Relaxed point defects in MgZnO2 (P3m1)

Each is one defect in a periodic cell, named by the atoms that it adds and removes. Nearby atoms may have rearranged, and its site needn't be the most stable one. Unless it was free, the lattice is the bulk crystal's, which may come from another functional.

One O vacancy (Mg18O35Zn18, charge +2), relaxed in r2SCAN:
71
Lattice="9.7839 0 0 4.892 8.4731 0 0 0 10.2552" pbc="T T T"
Mg 9.785 5.648 0.003
O 3.266 1.885 0.549
O 6.522 1.886 0.548
O 9.787 1.868 0.517
O 4.895 4.703 0.548
O 6.512 7.539 0.517
O 13.061 7.539 0.517
O 8.155 4.707 0.59
O 11.416 4.709 0.59
O 9.787 7.531 0.591
Zn 9.784 2.246 2.389
Zn 6.838 7.348 2.389
Zn 12.73 7.347 2.388
Zn 3.282 1.893 2.508
Zn 6.499 1.893 2.508
Zn 4.891 4.679 2.507
Zn 8.149 4.704 2.562
Zn 11.418 4.705 2.563
Zn 9.784 7.534 2.563
O 4.892 2.823 3.146
O 3.248 0.013 3.152
O 6.538 0.015 3.152
O 1.637 2.805 3.152
O 8.148 2.803 3.152
O 9.784 5.648 3.151
O 3.283 5.652 3.152
O 6.502 5.653 3.152
Mg 3.257 0.006 5.142
Mg 6.529 0.006 5.142
Mg 1.636 2.817 5.142
Mg 4.894 2.825 5.128
Mg 8.151 2.817 5.141
Mg 3.269 5.649 5.142
Mg 6.517 5.649 5.141
Mg 9.785 5.65 5.139
O 3.264 1.884 5.663
O 6.525 1.883 5.663
O 9.786 1.909 5.703
O 4.894 4.709 5.663
O 8.153 4.706 5.657
O 11.419 4.706 5.657
O 6.545 7.519 5.703
O 9.786 7.537 5.657
O 13.026 7.519 5.705
Mg 0.001 0.001 5.869
Zn 3.276 1.89 7.632
Zn 6.505 1.888 7.631
Zn 4.89 4.687 7.631
Zn 8.163 4.711 7.63
Zn 11.403 4.71 7.63
Zn 9.782 7.518 7.63
Zn 9.783 2.016 7.707
Zn 6.638 7.462 7.707
Zn 12.927 7.462 7.707
O 4.892 8.472 8.081
O 3.288 0.013 8.275
O 6.495 0.013 8.276
O 1.657 2.839 8.275
O 4.892 2.823 8.266
O 8.127 2.839 8.273
O 3.259 5.616 8.275
O 6.523 5.616 8.273
O 9.784 5.648 8.279
Mg 0.002 -0.001 10.119
Mg 3.294 0.021 10.23
Mg 6.495 0.022 10.229
Mg 1.666 2.84 10.229
Mg 4.893 2.823 10.233
Mg 8.122 2.839 10.228
Mg 3.267 5.611 10.229
Mg 6.52 5.612 10.228

One O vacancy (Mg18O35Zn18, charge +1, atomic moments summing to 0.5 μB), relaxed in r2SCAN:
71
Lattice="9.7839 0 0 4.892 8.4731 0 0 0 10.2552" pbc="T T T"
Mg 3.279 0.01 0.007
Mg 6.507 0.009 0.009
Mg 1.65 2.833 0.007
Mg 8.136 2.833 0.006
Mg 3.263 5.629 0.008
Mg 6.523 5.627 0.006
O 9.785 1.86 0.513
O 6.504 7.542 0.513
O 13.069 7.544 0.513
O 3.272 1.888 0.551
O 6.517 1.887 0.551
O 4.893 4.699 0.55
O 8.162 4.711 0.568
O 11.41 4.71 0.571
O 9.785 7.525 0.571
Zn 3.27 1.886 2.521
Zn 6.513 1.887 2.521
Zn 9.784 1.898 2.477
Zn 4.892 4.696 2.52
Zn 8.159 4.71 2.543
Zn 11.41 4.71 2.546
Zn 6.536 7.524 2.477
Zn 9.784 7.526 2.547
Zn 13.035 7.525 2.477
O 8.176 2.798 3.123
O 11.393 2.798 3.123
O 6.512 5.681 3.124
O 13.058 5.682 3.123
O 8.12 8.466 3.124
O 11.45 8.466 3.123
O 4.893 2.824 3.151
O 9.784 5.648 3.157
Mg 3.258 0.001 5.108
Mg 6.529 0.002 5.107
Mg 1.63 2.819 5.108
Mg 4.894 2.824 5.131
Mg 8.157 2.819 5.108
Mg 9.785 5.648 5.134
Mg 3.267 5.653 5.108
Mg 6.52 5.654 5.108
O 3.256 1.88 5.661
O 6.532 1.88 5.66
O 9.787 1.917 5.708
O 4.895 4.715 5.66
O 8.147 4.703 5.654
O 11.425 4.704 5.655
O 6.555 7.515 5.708
O 9.786 7.541 5.655
O 13.015 7.514 5.709
Mg 4.892 8.472 5.784
Zn 3.265 1.883 7.638
Zn 6.515 1.882 7.638
Zn 4.889 4.698 7.638
Zn 8.151 4.704 7.633
Zn 11.413 4.704 7.633
Zn 9.783 7.53 7.633
Zn 9.783 2.002 7.71
Zn 6.627 7.467 7.71
Zn 12.936 7.467 7.71
O 4.891 8.471 8.071
O 3.285 0.012 8.29
O 6.497 0.012 8.292
O 1.654 2.836 8.29
O 4.892 2.823 8.252
O 8.129 2.836 8.289
O 3.26 5.618 8.291
O 6.523 5.618 8.289
O 9.783 5.647 8.257
Mg 0.002 0 10.12
Mg 4.894 2.825 10.229
Mg 9.786 5.649 10.243

One Mg vacancy (Mg17O36Zn18, charge -1, atomic moments summing to 0.9 μB), relaxed in r2SCAN:
71
Lattice="9.7839 0 0 4.892 8.4731 0 0 0 10.2552" pbc="T T T"
Mg 3.244 0.008 0.002
Mg 1.629 2.803 0.005
Mg 8.158 2.81 0.007
Mg 6.513 5.652 0.003
O 3.282 1.892 0.536
O 6.509 1.894 0.54
O 4.897 4.687 0.54
O 8.148 4.703 0.53
O 11.426 4.707 0.532
O 9.791 7.538 0.532
O 9.783 2.064 0.664
O 6.679 7.436 0.664
O 12.892 7.44 0.671
Zn 9.786 1.811 2.549
Zn 3.263 1.882 2.512
Zn 6.528 1.886 2.518
Zn 4.9 4.706 2.518
Zn 8.144 4.699 2.502
Zn 11.418 4.699 2.502
Zn 9.781 7.531 2.503
Zn 6.461 7.569 2.549
Zn 13.112 7.568 2.559
O 3.27 0.009 3.137
O 6.517 0.005 3.134
O 1.646 2.824 3.142
O 4.891 2.82 3.142
O 8.14 2.825 3.149
O 3.267 5.638 3.134
O 6.52 5.636 3.147
O 9.786 5.646 3.13
O 14.671 8.467 3.332
Mg 1.633 2.828 5.112
Mg 4.895 2.823 5.118
Mg 8.157 2.829 5.115
Mg 3.26 5.644 5.106
Mg 6.531 5.646 5.112
Mg 9.785 5.646 5.114
Mg 8.16 8.47 5.11
Mg 11.412 8.471 5.107
Mg 4.895 8.472 5.426
O 3.267 1.883 5.667
O 6.523 1.882 5.668
O 9.789 1.962 5.671
O 4.894 4.705 5.666
O 8.157 4.707 5.679
O 11.419 4.708 5.671
O 6.597 7.493 5.669
O 9.788 7.532 5.668
O 12.977 7.49 5.663
Zn 3.251 1.875 7.648
Zn 6.534 1.876 7.648
Zn 4.893 4.714 7.646
Zn 9.784 1.909 7.697
Zn 8.153 4.705 7.661
Zn 11.415 4.704 7.654
Zn 6.545 7.518 7.693
Zn 9.783 7.529 7.651
Zn 13.021 7.517 7.685
O 14.674 8.471 7.714
O 4.893 2.821 8.244
O 3.277 0.004 8.28
O 6.511 0.003 8.279
O 1.645 2.832 8.281
O 8.141 2.83 8.281
O 3.262 5.635 8.278
O 6.523 5.633 8.279
O 9.787 5.649 8.268
Mg 4.895 2.824 10.223
Mg 6.536 0.018 10.253
Mg 3.284 5.646 10.253
Mg 9.783 5.645 10.254

One Zn vacancy (Mg18O36Zn17, charge -1, atomic moments summing to 0.9 μB), relaxed in r2SCAN:
71
Lattice="9.7839 0 0 4.892 8.4731 0 0 0 10.2552" pbc="T T T"
Mg 9.785 0.005 0.006
Mg 4.893 2.827 -0.001
Mg 8.158 2.822 0.004
Mg 3.265 5.648 0
Mg 6.523 5.649 0.008
O 9.787 1.885 0.169
O 6.513 1.88 0.546
O 9.783 7.531 0.525
O 13.037 7.524 0.544
O 3.271 1.884 0.55
O 4.892 4.707 0.558
O 8.152 4.715 0.551
O 11.421 4.715 0.55
O 6.529 7.526 0.55
Zn 3.228 1.871 2.529
Zn 6.567 1.872 2.526
Zn 4.898 4.712 2.546
Zn 8.167 4.671 2.539
Zn 11.39 4.685 2.53
Zn 9.777 7.527 2.502
Zn 6.497 7.559 2.539
Zn 13.059 7.574 2.525
O 4.891 2.808 3.11
O 6.533 5.652 3.118
O 9.785 5.659 3.136
O 13.031 5.654 3.112
O 8.163 8.467 3.135
O 11.394 8.461 3.134
O 1.799 2.921 3.228
O 7.993 2.907 3.232
O 4.884 8.29 3.231
Mg 3.261 -0.001 5.117
Mg 6.525 0.001 5.113
Mg 4.898 2.822 5.097
Mg 9.784 5.649 5.117
Mg 6.531 5.653 5.095
Mg 13.047 5.656 5.098
Mg 9.784 0.028 5.159
Mg 8.178 2.809 5.163
Mg 11.394 2.812 5.175
O 3.28 1.876 5.671
O 6.51 1.873 5.677
O 4.896 4.709 5.651
O 8.159 4.724 5.68
O 11.418 4.727 5.67
O 6.539 7.528 5.68
O 9.786 7.533 5.661
O 13.031 7.527 5.677
O 9.788 1.885 5.798
Zn 3.274 1.877 7.648
Zn 4.894 4.707 7.643
Zn 11.417 4.719 7.648
Zn 9.779 7.528 7.644
Zn 6.508 1.875 7.651
Zn 8.149 4.716 7.655
Zn 6.528 7.522 7.655
Zn 13.033 7.521 7.652
Zn 9.779 1.878 7.857
O 1.693 2.859 8.246
O 4.891 2.831 8.276
O 8.088 2.857 8.255
O 3.267 5.643 8.276
O 6.517 5.644 8.282
O 9.786 5.655 8.273
O 4.888 8.399 8.257
O 8.16 8.47 8.273
O 11.403 8.466 8.271
Mg 6.528 0.003 10.248
Mg 11.412 2.822 10.249
Mg 3.251 0.005 10.252
Mg 9.784 5.637 10.252

One interstitial O atom (Mg18O37Zn18, charge -2), loosely relaxed in r2SCAN:
73
Lattice="9.7839 0 0 4.892 8.4731 0 0 0 10.2552" pbc="T T T"
Mg 4.883 2.82 0.044
Mg 8.167 2.818 0.052
Mg 11.416 2.838 0.109
Mg 6.525 5.663 0.05
Mg 8.166 8.467 0.119
Mg 14.664 8.465 0.116
O 11.416 4.777 0.427
O 9.847 7.497 0.429
O 12.984 7.497 0.429
O 6.524 1.864 0.546
O 4.877 4.719 0.546
O 8.174 4.719 0.547
O 3.269 1.889 0.585
O 9.784 1.885 0.591
O 6.523 7.529 0.593
Zn 11.413 4.878 2.41
Zn 9.933 7.446 2.414
Zn 12.891 7.444 2.414
Zn 6.524 1.872 2.545
Zn 4.883 4.716 2.544
Zn 8.162 4.711 2.546
Zn 3.141 1.815 2.634
Zn 9.918 1.804 2.643
Zn 6.521 7.683 2.644
O 11.419 3.093 2.919
O 8.385 8.345 2.909
O 14.441 8.336 2.918
O 4.878 2.817 3.126
O 8.176 2.811 3.124
O 6.524 5.674 3.126
O 6.521 0.008 3.158
O 3.266 5.643 3.155
O 9.778 5.646 3.155
O 1.627 0.94 4.035
Mg 0.127 0.07 4.976
Mg 3.133 0.074 4.973
Mg 1.632 2.678 4.974
Mg 4.897 2.828 5.102
Mg 8.152 2.825 5.101
Mg 3.261 5.649 5.126
Mg 6.523 5.646 5.103
Mg 9.784 5.649 5.126
Mg 11.414 8.472 5.129
O 11.415 4.65 5.629
O 9.731 7.563 5.629
O 13.098 7.562 5.629
O 6.525 1.9 5.653
O 4.907 4.701 5.654
O 8.141 4.699 5.652
O 3.35 1.934 5.788
O 9.7 1.932 5.79
O 6.525 7.432 5.795
Zn 6.523 1.917 7.63
Zn 11.414 4.634 7.597
Zn 4.92 4.69 7.631
Zn 8.123 4.688 7.63
Zn 9.721 7.568 7.598
Zn 13.109 7.568 7.598
Zn 3.252 1.876 7.718
Zn 9.786 1.878 7.72
Zn 6.522 7.535 7.724
O 6.523 0.008 8.156
O 3.268 5.646 8.157
O 9.777 5.645 8.156
O 4.913 2.836 8.32
O 8.131 2.837 8.328
O 6.523 5.621 8.327
O 0.001 0 8.369
O 3.261 0 8.369
O 1.63 2.823 8.364
Mg 6.523 0.014 10.122
Mg 3.274 5.642 10.123
Mg 9.774 5.643 10.122

One interstitial O atom (Mg18O37Zn18, charge -1, atomic moments summing to 0.9 μB), loosely relaxed in r2SCAN:
73
Lattice="9.7839 0 0 4.892 8.4731 0 0 0 10.2552" pbc="T T T"
Mg 0.014 0.01 0.041
Mg 4.89 2.825 0.011
Mg 8.168 2.832 0.036
Mg 6.534 5.661 0.042
Mg 3.284 0.002 0.067
Mg 1.642 2.845 0.069
O 6.529 1.879 0.542
O 4.889 4.718 0.544
O 11.427 4.772 0.458
O 9.845 7.513 0.46
O 13.031 7.524 0.472
O 3.272 1.89 0.568
O 9.794 1.888 0.584
O 8.181 4.725 0.555
O 6.532 7.543 0.59
Zn 11.432 4.87 2.433
Zn 9.935 7.471 2.434
Zn 12.933 7.469 2.434
Zn 6.524 1.89 2.533
Zn 4.892 4.709 2.534
Zn 8.17 4.722 2.546
Zn 3.181 1.84 2.576
Zn 9.88 1.87 2.588
Zn 6.556 7.627 2.595
O 11.452 3.074 2.974
O 8.395 8.391 2.986
O 4.883 2.822 3.126
O 8.178 2.823 3.127
O 6.528 5.678 3.128
O 14.483 8.375 3.056
O 6.556 0.018 3.15
O 3.288 5.673 3.151
O 9.792 5.658 3.153
O 1.556 0.885 3.919
Mg 3.153 0.012 4.996
Mg 1.591 2.713 4.984
Mg 0.062 0.03 5.085
Mg 4.87 2.809 5.104
Mg 8.134 2.823 5.108
Mg 3.253 5.636 5.132
Mg 6.513 5.627 5.109
Mg 9.783 5.644 5.132
Mg 11.403 8.471 5.131
O 11.409 4.649 5.644
O 9.738 7.549 5.648
O 3.274 1.887 5.709
O 6.507 1.893 5.656
O 4.893 4.685 5.656
O 8.14 4.697 5.657
O 13.061 7.538 5.661
O 9.704 1.913 5.756
O 6.512 7.438 5.761
Zn 6.52 1.909 7.633
Zn 11.412 4.644 7.615
Zn 4.915 4.69 7.634
Zn 8.129 4.693 7.635
Zn 13.072 7.544 7.628
Zn 9.735 7.554 7.619
Zn 3.235 1.867 7.67
Zn 9.776 1.887 7.697
Zn 6.525 7.519 7.699
O 6.518 0.008 8.192
O 3.266 5.636 8.191
O 9.778 5.642 8.184
O 1.626 2.812 8.337
O 4.885 2.82 8.283
O 8.134 2.833 8.314
O 6.521 5.625 8.32
O 4.893 8.471 8.321
O 8.144 8.472 8.336
Mg 6.537 0.02 10.156
Mg 3.284 5.652 10.154
Mg 9.785 5.65 10.15

O in place of one Mg atom (Mg17O37Zn18, charge +2), loosely relaxed in r2SCAN:
72
Lattice="9.7839 0 0 4.892 8.4731 0 0 0 10.2552" pbc="T T T"
Mg 3.304 0.034 0.015
Mg 1.681 2.848 0.016
Mg 4.902 2.832 0.02
Mg 8.13 2.855 0.014
Mg 6.535 5.614 0.012
Mg 9.791 5.654 0.012
O 13.233 7.643 0.189
O 11.467 4.764 0.538
O 9.857 7.551 0.539
O 3.288 1.9 0.585
O 6.53 1.903 0.576
O 9.792 2.11 0.635
O 4.911 4.706 0.575
O 8.166 4.717 0.587
O 6.719 7.426 0.631
Zn 6.522 1.905 2.55
Zn 9.789 1.875 2.51
Zn 4.909 4.698 2.549
Zn 11.398 4.698 2.513
Zn 6.516 7.542 2.507
Zn 9.768 7.521 2.513
Zn 3.252 1.879 2.559
Zn 8.142 4.7 2.561
Zn 13.098 7.563 2.764
O 4.89 2.824 3.149
O 9.782 5.648 3.133
O 13.048 5.675 3.101
O 11.438 8.466 3.101
O 0.043 0.026 3.195
O 8.165 2.807 3.174
O 11.409 2.828 3.164
O 6.513 5.668 3.171
O 8.154 8.468 3.16
Mg 6.48 0.007 5.11
Mg 4.874 2.817 5.127
Mg 11.394 2.806 5.148
Mg 3.244 5.614 5.111
Mg 9.763 5.638 5.117
Mg 8.126 8.468 5.144
Mg 0.004 0.007 5.175
Mg 8.145 2.815 5.158
Mg 6.51 5.649 5.154
O 13.029 7.527 5.646
O 3.246 1.876 5.687
O 6.506 1.877 5.666
O 4.876 4.702 5.665
O 8.138 4.702 5.699
O 11.394 4.697 5.667
O 9.762 7.522 5.665
O 9.769 1.858 5.777
O 6.49 7.535 5.769
Zn 6.48 1.896 7.631
Zn 4.878 4.672 7.631
Zn 11.368 4.681 7.638
Zn 12.842 7.422 7.583
Zn 9.731 7.507 7.635
Zn 3.254 1.881 7.656
Zn 9.752 1.98 7.725
Zn 8.134 4.697 7.67
Zn 6.592 7.457 7.715
O 6.464 0.005 8.228
O 13.019 5.607 8.227
O 3.235 0.004 8.294
O 1.619 2.805 8.295
O 4.872 2.818 8.293
O 8.107 2.808 8.295
O 6.485 5.62 8.292
O 9.76 5.636 8.278
O 14.486 8.372 8.496
O 14.409 8.321 9.965
Mg 6.494 0.094 10.181
Mg 3.328 5.581 10.182

O in place of one Mg atom (Mg17O37Zn18, charge -2), loosely relaxed in r2SCAN:
72
Lattice="9.7839 0 0 4.892 8.4731 0 0 0 10.2552" pbc="T T T"
Mg 3.267 0.021 0.008
Mg 1.645 2.82 0.009
Mg 8.191 2.814 0.013
Mg 6.522 5.702 0.015
Mg 9.799 5.66 0.026
O 3.307 1.913 0.531
O 6.537 1.888 0.537
O 4.899 4.722 0.538
O 8.148 4.714 0.525
O 11.471 4.727 0.503
O 9.828 7.575 0.504
O 9.812 2.113 0.652
O 6.731 7.458 0.65
O 12.635 7.302 0.992
Zn 9.811 1.824 2.515
Zn 3.271 1.891 2.505
Zn 6.555 1.87 2.519
Zn 4.896 4.742 2.52
Zn 8.152 4.708 2.493
Zn 11.463 4.716 2.48
Zn 6.488 7.587 2.516
Zn 9.819 7.573 2.48
Zn 13.121 7.574 2.869
O 3.309 0.033 3.145
O 1.679 2.85 3.145
O 4.917 2.84 3.11
O 6.532 5.645 3.148
O 9.808 5.665 3.091
O 6.504 0.037 3.238
O 8.151 2.839 3.151
O 3.28 5.614 3.239
O 0.059 0.036 3.376
Mg 3.274 0.005 5.099
Mg 1.637 2.834 5.099
Mg 4.904 2.831 5.078
Mg 8.163 2.842 5.106
Mg 6.539 5.655 5.104
Mg 9.787 5.653 5.073
Mg 6.502 0.009 5.201
Mg 3.257 5.628 5.202
Mg 0.024 0.013 5.464
O 3.281 1.898 5.668
O 6.525 1.915 5.673
O 9.792 1.989 5.674
O 4.92 4.694 5.671
O 8.166 4.72 5.676
O 11.39 4.703 5.677
O 6.621 7.49 5.676
O 9.767 7.516 5.681
O 12.984 7.498 5.667
O 0.004 0.006 7.629
Zn 6.526 1.91 7.648
Zn 4.918 4.698 7.647
Zn 3.262 1.886 7.654
Zn 9.784 1.91 7.707
Zn 8.154 4.712 7.66
Zn 11.379 4.684 7.655
Zn 6.544 7.524 7.708
Zn 9.747 7.514 7.659
Zn 13.028 7.52 7.771
O 6.455 0.03 8.196
O 3.251 5.572 8.192
O 3.267 0.019 8.278
O 1.647 2.821 8.279
O 4.895 2.828 8.274
O 8.142 2.839 8.28
O 6.526 5.637 8.281
O 9.777 5.645 8.289
O 13.436 7.747 10.002
Mg 6.597 0.023 10.184
Mg 3.313 5.704 10.183
Mg 4.922 2.845 10.254

O in place of one Mg atom (Mg17O37Zn18, charge -4), loosely relaxed in r2SCAN:
72
Lattice="9.7839 0 0 4.892 8.4731 0 0 0 10.2552" pbc="T T T"
Mg 8.371 2.726 0.003
Mg 11.202 2.729 0.004
Mg 4.896 2.799 0.041
Mg 9.788 5.628 0.006
Mg 8.085 8.471 0.01
Mg 11.494 8.467 0.011
O 8.092 4.711 0.365
O 11.486 4.711 0.369
O 3.216 1.897 0.544
O 6.575 1.893 0.545
O 4.898 4.669 0.529
O 9.789 7.563 0.485
O 6.678 7.41 0.643
O 12.906 7.412 0.644
O 9.78 3.128 1.523
Zn 8.275 4.454 2.373
Zn 11.291 4.455 2.373
Zn 3.225 1.857 2.525
Zn 6.561 1.856 2.525
Zn 4.897 4.689 2.504
Zn 6.471 7.498 2.515
Zn 9.784 7.477 2.451
Zn 13.094 7.497 2.519
Zn 9.782 1.861 2.924
O 4.894 2.782 3.094
O 3.219 5.539 3.074
O 6.576 5.54 3.076
O 9.787 5.626 3.099
O 8.189 8.446 3.113
O 11.382 8.445 3.114
O 4.894 8.424 3.334
O 1.807 2.777 3.445
O 7.977 2.776 3.45
Mg 3.23 5.577 5.024
Mg 6.564 5.578 5.028
Mg 4.898 2.774 5.059
Mg 9.789 5.612 5.064
Mg 8.179 8.44 5.061
Mg 11.397 8.438 5.062
Mg 1.671 2.8 5.385
Mg 8.122 2.801 5.391
Mg 4.895 8.406 5.404
O 4.897 4.659 5.63
O 6.641 7.426 5.577
O 12.936 7.423 5.576
O 3.346 1.806 5.725
O 6.449 1.802 5.725
O 9.79 1.9 5.701
O 8.174 4.733 5.713
O 11.406 4.731 5.709
O 9.788 7.495 5.653
O 4.892 8.297 7.442
Zn 4.896 4.674 7.633
Zn 6.574 7.481 7.631
Zn 9.787 7.52 7.63
Zn 12.996 7.474 7.629
Zn 3.302 1.845 7.704
Zn 6.487 1.843 7.704
Zn 8.151 4.74 7.71
Zn 11.421 4.741 7.705
Zn 9.789 1.738 7.879
O 1.741 2.872 8.103
O 8.05 2.869 8.1
O 6.486 5.635 8.249
O 4.896 2.814 8.321
O 3.304 5.63 8.253
O 9.788 5.675 8.271
O 8.17 8.437 8.276
O 11.406 8.434 8.277
O 9.79 1.538 9.766
Mg 3.311 5.663 10.239
Mg 6.483 5.664 10.234

O in place of one Mg atom (Mg17O37Zn18, charge +1, atomic moments summing to 0.9 μB), loosely relaxed in r2SCAN:
72
Lattice="9.7839 0 0 4.892 8.4731 0 0 0 10.2552" pbc="T T T"
Mg 3.306 0.037 0.012
Mg 1.684 2.848 0.012
Mg 4.908 2.837 0.023
Mg 8.137 2.854 0.015
Mg 6.538 5.624 0.016
Mg 9.792 5.656 0.014
O 13.187 7.619 0.206
O 11.469 4.764 0.533
O 9.859 7.555 0.534
O 3.294 1.904 0.579
O 6.532 1.905 0.572
O 9.802 2.126 0.627
O 4.913 4.711 0.572
O 8.167 4.718 0.577
O 6.741 7.429 0.628
Zn 9.79 1.88 2.513
Zn 11.402 4.696 2.512
Zn 6.524 7.54 2.513
Zn 9.768 7.528 2.512
Zn 3.251 1.877 2.559
Zn 6.528 1.914 2.554
Zn 4.92 4.699 2.554
Zn 8.144 4.703 2.556
Zn 13.102 7.565 2.709
O 9.79 5.654 3.131
O 13.052 5.679 3.095
O 11.444 8.467 3.095
O 0.035 0.022 3.187
O 4.888 2.824 3.152
O 8.166 2.817 3.188
O 11.415 2.833 3.175
O 6.521 5.665 3.188
O 8.161 8.471 3.175
Mg 6.485 0.005 5.096
Mg 4.873 2.816 5.119
Mg 11.392 2.805 5.146
Mg 3.245 5.617 5.095
Mg 9.763 5.639 5.106
Mg 8.124 8.467 5.146
Mg 0.001 0.002 5.156
Mg 8.149 2.818 5.156
Mg 6.514 5.651 5.156
O 13.026 7.524 5.649
O 3.246 1.877 5.694
O 6.507 1.876 5.663
O 4.876 4.702 5.663
O 8.144 4.704 5.71
O 11.395 4.699 5.664
O 9.765 7.522 5.665
O 9.769 1.852 5.785
O 6.486 7.538 5.784
Zn 6.482 1.894 7.63
Zn 4.878 4.673 7.63
Zn 11.364 4.673 7.636
Zn 12.84 7.418 7.587
Zn 9.726 7.508 7.636
Zn 3.256 1.881 7.662
Zn 9.748 1.944 7.746
Zn 8.134 4.697 7.685
Zn 6.556 7.472 7.744
O 6.459 0.006 8.226
O 3.232 5.598 8.227
O 3.23 0.004 8.291
O 1.616 2.799 8.29
O 4.874 2.819 8.295
O 8.106 2.808 8.295
O 6.484 5.619 8.295
O 9.765 5.64 8.281
O 14.47 8.359 8.478
O 14.381 8.302 9.972
Mg 6.498 0.094 10.18
Mg 3.327 5.586 10.181

O in place of one Mg atom (Mg17O37Zn18, charge -1, atomic moments summing to 0.9 μB), loosely relaxed in r2SCAN:
72
Lattice="9.7839 0 0 4.892 8.4731 0 0 0 10.2552" pbc="T T T"
Mg 3.245 0.015 0.016
Mg 1.635 2.805 0.016
Mg 8.18 2.815 0.012
Mg 6.527 5.678 0.012
Mg 9.79 5.654 0.011
O 3.298 1.905 0.536
O 8.157 4.71 0.531
O 11.452 4.722 0.521
O 9.814 7.56 0.521
O 6.528 1.902 0.552
O 4.909 4.706 0.552
O 9.795 2.063 0.655
O 6.684 7.451 0.656
O 12.744 7.361 0.834
Zn 9.805 1.829 2.54
Zn 3.268 1.889 2.511
Zn 6.537 1.894 2.536
Zn 4.905 4.722 2.536
Zn 8.15 4.707 2.502
Zn 11.428 4.703 2.499
Zn 6.486 7.578 2.539
Zn 9.785 7.55 2.499
Zn 13.114 7.573 2.866
O 3.295 0.028 3.145
O 1.67 2.844 3.144
O 4.901 2.834 3.14
O 9.797 5.66 3.115
O 6.516 0.019 3.175
O 8.15 2.834 3.152
O 3.27 5.637 3.176
O 6.528 5.643 3.152
O 0.043 0.026 3.361
Mg 3.277 0.006 5.105
Mg 1.643 2.838 5.104
Mg 4.896 2.83 5.111
Mg 8.163 2.842 5.112
Mg 6.541 5.652 5.113
Mg 9.783 5.651 5.098
Mg 6.502 0.015 5.154
Mg 3.261 5.627 5.155
Mg 0.032 0.021 5.45
O 12.985 7.499 5.64
O 3.274 1.892 5.679
O 6.525 1.903 5.674
O 9.797 1.99 5.671
O 4.909 4.705 5.675
O 8.163 4.715 5.685
O 11.407 4.713 5.678
O 6.618 7.493 5.672
O 9.783 7.527 5.678
O 0.017 0.013 7.63
Zn 6.529 1.902 7.647
Zn 4.908 4.707 7.648
Zn 3.257 1.881 7.66
Zn 9.787 1.927 7.694
Zn 8.153 4.708 7.665
Zn 11.39 4.692 7.653
Zn 6.558 7.516 7.695
Zn 9.757 7.516 7.654
Zn 13.043 7.536 7.702
O 6.495 0.007 8.237
O 3.251 5.628 8.236
O 3.275 0.012 8.29
O 1.648 2.832 8.29
O 4.896 2.829 8.269
O 8.141 2.833 8.285
O 6.522 5.637 8.285
O 9.783 5.648 8.281
O 13.606 7.86 10.025
Mg 6.511 0.068 10.203
Mg 4.91 2.837 10.248
Mg 3.312 5.609 10.203

O in place of one Mg atom (Mg17O37Zn18, charge -3, atomic moments summing to 0.9 μB), relaxed in r2SCAN:
72
Lattice="9.7839 0 0 4.892 8.4731 0 0 0 10.2552" pbc="T T T"
Mg 4.897 2.792 0.019
Mg 9.788 5.607 0.032
Mg 8.113 8.448 0.01
Mg 11.469 8.447 0.012
O 8.1 4.686 0.448
O 11.477 4.685 0.449
O 3.239 1.873 0.535
O 6.556 1.873 0.537
O 4.898 4.661 0.527
O 9.791 7.531 0.513
O 6.682 7.409 0.641
O 12.904 7.411 0.639
O 9.788 2.797 1.273
Zn 8.183 4.532 2.421
Zn 11.386 4.529 2.421
Zn 3.23 1.848 2.515
Zn 6.557 1.849 2.516
Zn 4.895 4.686 2.5
Zn 6.464 7.515 2.512
Zn 9.785 7.468 2.48
Zn 13.104 7.512 2.512
Zn 9.784 1.809 2.864
O 4.894 2.781 3.1
O 3.241 5.564 3.106
O 6.549 5.565 3.107
O 9.787 5.573 3.08
O 8.185 8.443 3.127
O 11.388 8.442 3.125
O 1.751 2.793 3.356
O 8.038 2.794 3.358
O 4.894 8.41 3.361
Mg 4.897 2.785 5.067
Mg 3.245 5.602 5.058
Mg 6.548 5.605 5.059
Mg 9.789 5.607 5.062
Mg 8.176 8.445 5.078
Mg 11.401 8.444 5.077
Mg 1.666 2.815 5.298
Mg 8.128 2.816 5.301
Mg 4.895 8.43 5.433
O 4.898 4.667 5.638
O 6.625 7.45 5.613
O 12.951 7.446 5.611
O 3.321 1.83 5.71
O 6.473 1.828 5.709
O 9.79 1.934 5.714
O 8.167 4.73 5.709
O 11.412 4.727 5.709
O 9.789 7.489 5.652
O 4.891 8.378 7.53
Zn 4.896 4.688 7.63
Zn 6.565 7.499 7.647
Zn 9.787 7.514 7.635
Zn 13.003 7.494 7.647
Zn 3.29 1.858 7.691
Zn 6.494 1.855 7.691
Zn 8.152 4.745 7.697
Zn 11.419 4.744 7.698
Zn 9.785 1.818 7.829
O 1.719 2.872 8.165
O 8.068 2.872 8.161
O 4.894 2.823 8.297
O 3.295 5.638 8.259
O 6.496 5.642 8.257
O 9.786 5.664 8.295
O 11.401 8.449 8.276
O 8.173 8.45 8.274
O 9.786 1.467 9.785
Mg 8.289 2.718 10.216
Mg 11.285 2.716 10.217
Mg 3.3 5.654 10.246
Mg 6.493 5.656 10.245
